Relaxed structures: FeSi

Biaxial strain was applied to FeSi in the (111) plane. Positive strain is tensile. The atoms and the rest of the lattice relaxed, so that the only stress is the imposed one.

FeSi (Pm-3m), relaxed in LDA (GPAW):
{"group": "Pm-3m", "cell": {"a": 2.715}, "sites": [["Fe", "1a", 0, 0, 0], ["Si", "1b", 0.5, 0.5, 0.5]]}

FeSi (Pm-3m), relaxed in vdW-DF3-opt2 (Quantum ESPRESSO):
{"group": "Pm-3m", "cell": {"a": 2.739}, "sites": [["Fe", "1a", 0, 0, 0], ["Si", "1b", 0.5, 0.5, 0.5]]}

FeSi (Pm-3m), relaxed in r2SCAN+rVV10 (our DFT code):
{"group": "Pm-3m", "cell": {"a": 2.722}, "sites": [["Fe", "1a", 0, 0, 0], ["Si", "1b", 0.5, 0.5, 0.5]]}

FeSi (Pm-3m), relaxed in HSE06 (our DFT code):
{"group": "Pm-3m", "cell": {"a": 2.711}, "sites": [["Fe", "1a", 0, 0, 0], ["Si", "1b", 0.5, 0.5, 0.5]]}

FeSi (Pm-3m), +0.5% biaxial strain in the (111) plane, relaxed in r2SCAN (our DFT code):
{"group": "R-3m", "cell": {"a": 3.875, "c": 4.7}, "sites": [["Fe", "3a", 0, 0, 0], ["Si", "3b", 0, 0, 0.5]]}

FeSi (Pm-3m), +0.5% biaxial strain in the (111) plane, relaxed in PBEsol (our DFT code):
{"group": "R-3m", "cell": {"a": 3.882, "c": 4.708}, "sites": [["Fe", "3a", 0, 0, 0], ["Si", "3b", 0, 0, 0.5]]}

FeSi (Pm-3m), +0.5% biaxial strain in the (111) plane, relaxed in LDA (GPAW):
{"group": "R-3m", "cell": {"a": 3.859, "c": 4.681}, "sites": [["Fe", "3a", 0, 0, 0], ["Si", "3b", 0, 0, 0.5]]}

FeSi (Pm-3m), +0.5% biaxial strain in the (111) plane, relaxed in vdW-DF3-opt2 (Quantum ESPRESSO):
{"group": "R-3m", "cell": {"a": 3.892, "c": 4.72}, "sites": [["Fe", "3a", 0, 0, 0], ["Si", "3b", 0, 0, 0.5]]}

FeSi (Pm-3m), +0.5% biaxial strain in the (111) plane, relaxed in r2SCAN+rVV10 (our DFT code):
{"group": "R-3m", "cell": {"a": 3.868, "c": 4.692}, "sites": [["Fe", "3a", 0, 0, 0], ["Si", "3b", 0, 0, 0.5]]}

FeSi (Pm-3m), +0.5% biaxial strain in the (111) plane, relaxed in HSE06 (our DFT code):
{"group": "R-3m", "cell": {"a": 3.853, "c": 4.669}, "sites": [["Fe", "3a", 0, 0, 0], ["Si", "3b", 0, 0, 0.5]]}

FeSi (Pm-3m), +1% biaxial strain in the (111) plane, relaxed in r2SCAN (our DFT code):
{"group": "R-3m", "cell": {"a": 3.894, "c": 4.679}, "sites": [["Fe", "3a", 0, 0, 0], ["Si", "3b", 0, 0, 0.5]]}

FeSi (Pm-3m), +1% biaxial strain in the (111) plane, relaxed in PBEsol (our DFT code):
{"group": "R-3m", "cell": {"a": 3.901, "c": 4.687}, "sites": [["Fe", "3a", 0, 0, 0], ["Si", "3b", 0, 0, 0.5]]}

FeSi (Pm-3m), +1% biaxial strain in the (111) plane, relaxed in LDA (GPAW):
{"group": "R-3m", "cell": {"a": 3.878, "c": 4.662}, "sites": [["Fe", "3a", 0, 0, 0], ["Si", "3b", 0, 0, 0.5]]}

FeSi (Pm-3m), +1% biaxial strain in the (111) plane, relaxed in vdW-DF3-opt2 (Quantum ESPRESSO):
{"group": "R-3m", "cell": {"a": 3.912, "c": 4.699}, "sites": [["Fe", "3a", 0, 0, 0], ["Si", "3b", 0, 0, 0.5]]}

FeSi (Pm-3m), +1% biaxial strain in the (111) plane, relaxed in r2SCAN+rVV10 (our DFT code):
{"group": "R-3m", "cell": {"a": 3.888, "c": 4.672}, "sites": [["Fe", "3a", 0, 0, 0], ["Si", "3b", 0, 0, 0.5]]}

FeSi (Pm-3m), +1% biaxial strain in the (111) plane, relaxed in HSE06 (our DFT code):
{"group": "R-3m", "cell": {"a": 3.872, "c": 4.645}, "sites": [["Fe", "3a", 0, 0, 0], ["Si", "3b", 0, 0, 0.5]]}

FeSi (Pm-3m), +1.5% biaxial strain in the (111) plane, relaxed in r2SCAN (our DFT code):
{"group": "R-3m", "cell": {"a": 3.914, "c": 4.661}, "sites": [["Fe", "3a", 0, 0, 0], ["Si", "3b", 0, 0, 0.5]]}

FeSi (Pm-3m), +1.5% biaxial strain in the (111) plane, relaxed in PBEsol (our DFT code):
{"group": "R-3m", "cell": {"a": 3.921, "c": 4.669}, "sites": [["Fe", "3a", 0, 0, 0], ["Si", "3b", 0, 0, 0.5]]}

FeSi (Pm-3m), +1.5% biaxial strain in the (111) plane, relaxed in vdW-DF3-opt2 (Quantum ESPRESSO):
{"group": "R-3m", "cell": {"a": 3.931, "c": 4.681}, "sites": [["Fe", "3a", 0, 0, 0], ["Si", "3b", 0, 0, 0.5]]}

FeSi (Pm-3m), +1.5% biaxial strain in the (111) plane, relaxed in r2SCAN+rVV10 (our DFT code):
{"group": "R-3m", "cell": {"a": 3.907, "c": 4.654}, "sites": [["Fe", "3a", 0, 0, 0], ["Si", "3b", 0, 0, 0.5]]}

FeSi (Pm-3m), +1.5% biaxial strain in the (111) plane, relaxed in HSE06 (our DFT code):
{"group": "R-3m", "cell": {"a": 3.891, "c": 4.624}, "sites": [["Fe", "3a", 0, 0, 0], ["Si", "3b", 0, 0, 0.5]]}

FeSi (Pm-3m), +1.5% biaxial strain in the (111) plane, other dimensions held, relaxed in r2SCAN (our DFT code):
{"group": "R-3m", "cell": {"a": 3.914, "c": 4.722}, "sites": [["Fe", "3a", 0, 0, 0], ["Si", "3b", 0, 0, 0.5]]}

FeSi (Pm-3m), +1.5% biaxial strain in the (111) plane, other dimensions held, relaxed in PBEsol (our DFT code):
{"group": "R-3m", "cell": {"a": 3.921, "c": 4.731}, "sites": [["Fe", "3a", 0, 0, 0], ["Si", "3b", 0, 0, 0.5]]}

FeSi (Pm-3m), +1.5% biaxial strain in the (111) plane, other dimensions held, relaxed in LDA (GPAW):
{"group": "R-3m", "cell": {"a": 3.898, "c": 4.703}, "sites": [["Fe", "3a", 0, 0, 0], ["Si", "3b", 0, 0, 0.5]]}

FeSi (Pm-3m), +1.5% biaxial strain in the (111) plane, other dimensions held, relaxed in vdW-DF3-opt2 (Quantum ESPRESSO):
{"group": "R-3m", "cell": {"a": 3.931, "c": 4.743}, "sites": [["Fe", "3a", 0, 0, 0], ["Si", "3b", 0, 0, 0.5]]}

FeSi (Pm-3m), +1.5% biaxial strain in the (111) plane, other dimensions held, relaxed in r2SCAN+rVV10 (our DFT code):
{"group": "R-3m", "cell": {"a": 3.907, "c": 4.714}, "sites": [["Fe", "3a", 0, 0, 0], ["Si", "3b", 0, 0, 0.5]]}

FeSi (Pm-3m), +1.5% biaxial strain in the (111) plane, other dimensions held, relaxed in HSE06 (our DFT code):
{"group": "R-3m", "cell": {"a": 3.891, "c": 4.695}, "sites": [["Fe", "3a", 0, 0, 0], ["Si", "3b", 0, 0, 0.5]]}
